Relaxed surfaces of SnCTi3 (Pm-3m)

Miller indices refer to the conventional cell with roughly a = 4.2 Å. A slab's termination, or an adsorbate's site, needn't be the most stable one. Unless it was free, the lattice is the bulk crystal's, which may come from another functional.

A (100) slab with SnTi beyond the crystal's formula (C3Sn4Ti10, net moment 0.8 μB), relaxed in r2SCAN:
17
Lattice="4.2473 0 0 0 4.2473 0 0 0 27.3179" pbc="T T F"
Sn 0 0 7.327
Ti 2.124 2.124 7.442
C 2.124 2.124 9.434
Ti 2.124 0 9.532
Ti 0 2.124 9.532
Sn 0 0 11.566
Ti 2.124 2.124 11.553
Ti 2.124 0 13.665
Ti 0 2.124 13.665
C 2.124 2.124 13.66
Sn 0 0 15.754
Ti 2.124 2.124 15.765
Ti 2.124 0 17.78
Ti 0 2.124 17.78
C 2.124 2.124 17.881
Ti 2.124 2.124 19.872
Sn 0 0 19.985

A (100) slab with Sn3Ti7 beyond the crystal's formula (C2Sn5Ti13, net moment 7 μB), relaxed in r2SCAN:
20
Lattice="4.2473 0 0 0 4.2473 0 0 0 31.5238" pbc="T T F"
Sn 0 0 7.528
Ti 2.124 2.124 7.684
Ti 2.124 0 9.61
Ti 0 2.124 9.61
Ti 2.124 2.124 11.51
Sn 0 0 11.584
C 2.124 2.124 13.631
Ti 2.124 0 13.69
Ti 0 2.124 13.69
Sn 0 0 15.762
Ti 2.124 2.124 15.762
Ti 2.124 0 17.834
Ti 0 2.124 17.834
C 2.124 2.124 17.893
Sn 0 0 19.94
Ti 2.124 2.124 20.014
Ti 2.124 0 21.914
Ti 0 2.124 21.914
Ti 2.124 2.124 23.839
Sn 0 0 23.995
